Relaxed surfaces of MnSc5Nb6O24 (P-1)

Miller indices refer to the conventional cell with roughly a = 6.9 Å, b = 17.0 Å, c = 7.1 Å, alpha = 90.0°, beta = 86.5°, gamma = 90.0°. A slab's termination, or an adsorbate's site, needn't be the most stable one. Unless it was free, the lattice is the bulk crystal's, which may come from another functional.

A (010) slab with H added as an adsorbate (1 H, 4 Mn, 24 Nb, 96 O and 20 Sc atoms, net moment 1 μB), relaxed in r2SCAN with the first 48 atoms held:
145
Lattice="9.5961 0 0 -0.2013 10.1433 0 0 0 30.8184" pbc="T T F"
O 8.365 2.807 6.186
O 1.078 4.807 6.188
O 3.466 7.879 6.186
O 5.776 9.879 6.188
O 3.516 2.747 6.44
O 5.925 4.864 6.439
O 8.214 7.819 6.439
O 1.027 9.935 6.439
Sc 7.171 1.272 6.839
Sc 2.272 6.344 6.838
Mn 2.372 1.27 6.904
Mn 7.07 6.342 6.904
Nb 9.519 3.806 7.227
Nb 4.621 8.878 7.227
Nb 4.72 3.806 7.419
Nb 9.418 8.877 7.419
O 3.716 0.295 7.776
O 1.028 2.245 7.776
O 8.413 5.366 7.776
O 5.726 7.317 7.775
O 8.482 0.274 7.901
O 5.857 2.266 7.902
O 3.582 5.347 7.901
O 0.96 7.337 7.903
O 8.485 2.841 9.004
O 0.953 4.769 9.007
O 3.588 7.914 9.004
O 5.651 9.841 9.007
O 3.718 2.848 9.106
O 5.722 4.765 9.104
O 8.416 7.918 9.106
O 0.824 9.837 9.105
Nb 4.779 1.245 9.513
Nb 9.559 1.295 9.512
Nb -0.119 6.316 9.514
Nb 4.66 6.367 9.512
Sc 2.327 3.828 10.247
Sc 7.112 3.783 10.243
Sc 2.214 8.855 10.244
Sc 7.025 8.9 10.246
O 3.512 0.449 10.639
O 1.231 2.09 10.639
O 8.209 5.52 10.639
O 5.928 7.162 10.638
O 8.323 0.494 10.67
O 6.015 2.046 10.672
O 3.424 5.565 10.67
O 1.117 7.118 10.672
O 8.271 3.008 11.943
O 1.172 4.608 11.947
O 3.372 8.079 11.943
O 5.87 9.678 11.946
O 3.467 3.009 11.958
O 5.97 4.598 11.956
O 8.167 8.079 11.957
O 1.073 9.669 11.955
Sc 2.37 1.268 12.333
Sc 7.067 6.339 12.333
Sc 7.17 1.272 12.363
Sc 2.271 6.344 12.364
Nb 4.72 3.804 13.109
Nb 9.515 3.81 13.102
Nb 4.622 8.875 13.102
Nb 9.415 8.878 13.107
O 3.74 0.322 13.545
O 1.006 2.222 13.544
O 8.438 5.396 13.545
O 5.7 7.29 13.54
O 8.536 0.313 13.555
O 5.805 2.225 13.565
O 3.631 5.383 13.564
O 0.912 7.299 13.576
O 8.485 2.854 14.748
O 3.579 7.921 14.748
O 3.683 2.852 14.768
O 0.959 4.762 14.761
O 5.75 4.759 14.761
O 8.389 7.928 14.768
O 0.862 9.838 14.754
O 5.651 9.824 14.759
Nb -0.014 1.277 15.203
Nb 4.758 1.263 15.208
Nb -0.125 6.344 15.215
Nb 4.663 6.34 15.209
Sc 2.326 3.816 15.977
Sc 7.114 3.796 15.96
Sc 2.21 8.868 15.963
Sc 7.024 8.883 15.973
O 8.323 0.482 16.349
O 8.212 5.531 16.345
O 5.921 7.144 16.344
O 3.511 0.462 16.358
O 1.223 2.078 16.364
O 6.014 2.061 16.364
O 3.421 5.553 16.378
O 1.109 7.132 16.403
O 3.382 8.075 17.638
O 1.052 9.666 17.635
O 3.463 2.986 17.662
O 8.271 3.045 17.668
O 1.187 4.63 17.672
O 5.949 4.564 17.656
O 8.185 8.033 17.653
O 5.898 9.697 17.666
Sc 7.183 1.306 18.038
Sc 7.06 6.308 18.04
Sc 2.355 1.248 18.077
Sc 2.271 6.369 18.103
Nb -0.053 3.835 18.826
Nb 4.682 3.803 18.82
Nb 4.639 8.866 18.779
Nb 9.389 8.89 18.799
O 3.753 0.286 19.235
O 8.509 0.283 19.195
O 0.966 2.226 19.25
O 5.739 7.314 19.195
O 5.813 2.21 19.335
O 3.664 5.386 19.259
O 8.438 5.416 19.277
O 1.047 7.447 19.437
O 3.642 2.802 20.449
O 5.818 4.77 20.423
O 3.639 7.881 20.416
O 0.866 9.916 20.381
O 8.441 2.826 20.458
O 0.938 4.784 20.474
O 8.38 7.898 20.515
O 5.612 9.839 20.583
Nb 4.779 1.309 20.938
Nb -0.026 1.287 20.959
Nb 4.752 6.351 20.965
Nb 9.376 6.244 21.066
Sc 2.02 8.581 21.22
Mn 7.045 8.882 21.402
Sc 7.07 3.739 21.505
Mn 2.345 3.867 21.583
O 8.341 0.206 21.892
O 5.979 7.414 21.915
O 3.343 0.284 22.001
O 1.156 2.141 22.07
O 5.829 2.222 22.127
O 8.248 5.262 22.141
O 3.63 5.437 22.062
O 0.946 7.195 22.155
H 2.628 0.902 22.262

A (010) slab with H added as an adsorbate (1 H, 4 Mn, 24 Nb, 96 O and 20 Sc atoms, net moment 1 μB), relaxed in r2SCAN with the first 48 atoms held:
145
Lattice="9.5961 0 0 -0.2013 10.1433 0 0 0 30.8184" pbc="T T F"
O 8.365 2.807 6.186
O 1.078 4.807 6.188
O 3.466 7.879 6.186
O 5.776 9.879 6.188
O 3.516 2.747 6.44
O 5.925 4.864 6.439
O 8.214 7.819 6.439
O 1.027 9.935 6.439
Sc 7.171 1.272 6.839
Sc 2.272 6.344 6.838
Mn 2.372 1.27 6.904
Mn 7.07 6.342 6.904
Nb 9.519 3.806 7.227
Nb 4.621 8.878 7.227
Nb 4.72 3.806 7.419
Nb 9.418 8.877 7.419
O 3.716 0.295 7.776
O 1.028 2.245 7.776
O 8.413 5.366 7.776
O 5.726 7.317 7.775
O 8.482 0.274 7.901
O 5.857 2.266 7.902
O 3.582 5.347 7.901
O 0.96 7.337 7.903
O 8.485 2.841 9.004
O 0.953 4.769 9.007
O 3.588 7.914 9.004
O 5.651 9.841 9.007
O 3.718 2.848 9.106
O 5.722 4.765 9.104
O 8.416 7.918 9.106
O 0.824 9.837 9.105
Nb 4.779 1.245 9.513
Nb 9.559 1.295 9.512
Nb -0.119 6.316 9.514
Nb 4.66 6.367 9.512
Sc 2.327 3.828 10.247
Sc 7.112 3.783 10.243
Sc 2.214 8.855 10.244
Sc 7.025 8.9 10.246
O 3.512 0.449 10.639
O 1.231 2.09 10.639
O 8.209 5.52 10.639
O 5.928 7.162 10.638
O 8.323 0.494 10.67
O 6.015 2.046 10.672
O 3.424 5.565 10.67
O 1.117 7.118 10.672
O 8.27 3.009 11.943
O 1.17 4.609 11.947
O 3.373 8.079 11.945
O 5.869 9.678 11.948
O 3.467 3.009 11.957
O 5.971 4.599 11.955
O 8.165 8.079 11.958
O 1.072 9.669 11.955
Sc 2.371 1.268 12.334
Sc 7.068 6.338 12.335
Sc 7.17 1.272 12.362
Sc 2.273 6.344 12.363
Nb 4.717 3.808 13.107
Nb 9.52 3.804 13.102
Nb -0.177 8.873 13.107
Nb 4.619 8.879 13.105
O 3.739 0.321 13.549
O 1.003 2.22 13.54
O 5.707 7.293 13.548
O 8.532 0.31 13.56
O 5.803 2.223 13.563
O 3.637 5.386 13.557
O 8.43 5.39 13.56
O 0.904 7.293 13.563
O 8.478 2.847 14.744
O 3.689 2.858 14.769
O 0.95 4.753 14.76
O 5.761 4.764 14.757
O 3.59 7.925 14.752
O 8.381 7.919 14.77
O 0.855 9.83 14.759
O 5.656 9.83 14.76
Nb 4.778 1.275 15.209
Nb 9.561 1.264 15.203
Nb 4.683 6.345 15.208
Nb 9.461 6.338 15.215
Sc 2.32 3.81 15.973
Sc 7.128 3.808 15.96
Sc 2.223 8.879 15.962
Sc 7.018 8.875 15.976
O 1.221 2.066 16.346
O 3.423 5.547 16.349
O 3.523 0.472 16.361
O 8.322 0.468 16.367
O 6.026 2.072 16.363
O 8.228 5.544 16.4
O 1.124 7.145 16.351
O 5.922 7.137 16.375
O 8.288 3.015 17.633
O 5.959 4.607 17.639
O 3.444 2.986 17.668
O 1.158 4.649 17.655
O 3.39 8.119 17.656
O 8.154 8.053 17.673
O 1.067 9.638 17.67
O 5.877 9.697 17.661
Sc 2.355 1.235 18.033
Sc 2.28 6.376 18.045
Sc 7.187 1.291 18.08
Sc 7.073 6.315 18.101
Nb -0.051 3.794 18.797
Nb 4.704 3.816 18.778
Nb 9.393 8.846 18.829
Nb 4.659 8.879 18.819
O 1.031 2.254 19.195
O 5.788 2.254 19.242
O 3.605 5.369 19.198
O 3.725 0.332 19.333
O 8.573 0.31 19.252
O 0.903 7.269 19.284
O 5.677 7.297 19.256
O 8.301 5.239 19.432
O 8.474 2.767 20.377
O 5.704 4.801 20.418
O 3.521 7.91 20.421
O 5.694 9.876 20.449
O 0.963 4.784 20.516
O 8.396 7.893 20.478
O 0.896 9.855 20.463
O 3.727 2.845 20.589
Nb 4.753 1.224 20.936
Nb 9.568 1.252 20.959
Nb 4.591 6.334 20.964
Nb -0.046 6.431 21.068
Sc 7.307 4.08 21.233
Mn 2.296 3.804 21.402
Sc 2.262 8.929 21.506
Mn 6.996 8.821 21.586
O 1.197 2.334 21.891
O 3.364 5.275 21.913
O 6.195 2.25 22.008
O 3.703 0.311 22.124
O 8.383 0.403 22.073
O 5.71 7.251 22.062
O 1.085 7.41 22.144
O 8.389 5.468 22.156
H 6.907 1.628 22.269

A (010) slab (4 Mn, 24 Nb, 96 O and 20 Sc atoms), relaxed in r2SCAN with the first 48 atoms held:
144
Lattice="9.5961 0 0 -0.2013 10.1433 0 0 0 30.8184" pbc="T T F"
O 8.365 2.807 6.186
O 1.078 4.807 6.188
O 3.466 7.879 6.186
O 5.776 9.879 6.188
O 3.516 2.747 6.44
O 5.925 4.864 6.439
O 8.214 7.819 6.439
O 1.027 9.935 6.439
Sc 7.171 1.272 6.839
Sc 2.272 6.344 6.838
Mn 2.372 1.27 6.904
Mn 7.07 6.342 6.904
Nb 9.519 3.806 7.227
Nb 4.621 8.878 7.227
Nb 4.72 3.806 7.419
Nb 9.418 8.877 7.419
O 3.716 0.295 7.776
O 1.028 2.245 7.776
O 8.413 5.366 7.776
O 5.726 7.317 7.775
O 8.482 0.274 7.901
O 5.857 2.266 7.902
O 3.582 5.347 7.901
O 0.96 7.337 7.903
O 8.485 2.841 9.004
O 0.953 4.769 9.007
O 3.588 7.914 9.004
O 5.651 9.841 9.007
O 3.718 2.848 9.106
O 5.722 4.765 9.104
O 8.416 7.918 9.106
O 0.824 9.837 9.105
Nb 4.779 1.245 9.513
Nb 9.559 1.295 9.512
Nb -0.119 6.316 9.514
Nb 4.66 6.367 9.512
Sc 2.327 3.828 10.247
Sc 7.112 3.783 10.243
Sc 2.214 8.855 10.244
Sc 7.025 8.9 10.246
O 3.512 0.449 10.639
O 1.231 2.09 10.639
O 8.209 5.52 10.639
O 5.928 7.162 10.638
O 8.323 0.494 10.67
O 6.015 2.046 10.672
O 3.424 5.565 10.67
O 1.117 7.118 10.672
O 8.271 3.009 11.943
O 1.172 4.608 11.948
O 3.373 8.08 11.943
O 5.87 9.68 11.947
O 3.467 3.007 11.958
O 5.97 4.597 11.955
O 8.164 8.079 11.958
O 1.072 9.669 11.955
Sc 2.37 1.266 12.334
Sc 7.067 6.338 12.334
Sc 7.171 1.273 12.363
Sc 2.272 6.345 12.363
Nb -0.076 3.806 13.103
Nb 4.718 3.804 13.107
Nb 4.622 8.877 13.103
Nb 9.415 8.876 13.107
O 1.005 2.22 13.542
O 5.703 7.291 13.542
O 3.738 0.32 13.551
O 8.533 0.312 13.558
O 5.805 2.224 13.568
O 3.634 5.384 13.558
O 8.435 5.392 13.551
O 0.907 7.296 13.568
O 8.483 2.85 14.747
O 3.584 7.921 14.747
O 3.687 2.854 14.772
O 0.954 4.754 14.763
O 5.755 4.761 14.756
O 8.384 7.926 14.772
O 0.856 9.834 14.756
O 5.652 9.825 14.763
Nb -0.026 1.27 15.207
Nb 4.767 1.268 15.212
Nb 4.672 6.341 15.207
Nb 9.464 6.34 15.212
Sc 2.322 3.808 15.98
Sc 7.117 3.8 15.953
Sc 2.219 8.872 15.951
Sc 7.019 8.879 15.981
O 3.52 0.466 16.367
O 8.317 0.477 16.359
O 1.225 2.067 16.356
O 6.016 2.065 16.371
O 3.419 5.549 16.359
O 8.217 5.538 16.368
O 1.117 7.138 16.371
O 5.922 7.139 16.356
O 8.272 3.027 17.643
O 5.964 4.582 17.644
O 3.373 8.1 17.643
O 1.066 9.653 17.644
O 3.461 2.984 17.676
O 1.18 4.625 17.675
O 8.158 8.056 17.676
O 5.878 9.697 17.675
Sc 2.364 1.247 18.068
Sc 7.176 1.291 18.072
Sc 7.061 6.318 18.069
Sc 2.277 6.362 18.07
Nb 4.729 3.78 18.802
Nb 9.508 3.829 18.801
Nb -0.17 8.85 18.802
Nb 4.609 8.902 18.801
O 8.566 0.309 19.21
O 0.974 2.227 19.208
O 3.666 5.381 19.21
O 5.671 7.3 19.208
O 3.739 0.306 19.307
O 5.803 2.234 19.311
O 8.435 5.376 19.309
O 0.902 7.304 19.31
O 8.431 2.808 20.411
O 5.806 4.801 20.413
O 3.531 7.882 20.412
O 0.909 9.871 20.414
O 3.664 2.83 20.538
O 0.977 4.78 20.537
O 8.36 7.9 20.538
O 5.675 9.852 20.537
Nb 9.569 1.268 20.896
Nb 4.669 6.341 20.896
Nb 4.77 1.269 21.087
Nb 9.466 6.34 21.087
Mn 2.32 3.805 21.41
Mn 7.018 8.877 21.411
Sc 7.118 3.803 21.474
Sc 2.219 8.875 21.478
O 8.364 0.211 21.874
O 1.177 2.328 21.875
O 3.464 5.284 21.874
O 5.874 7.4 21.875
O 3.615 0.268 22.127
O 5.924 2.268 22.128
O 8.311 5.339 22.127
O 1.024 7.339 22.128
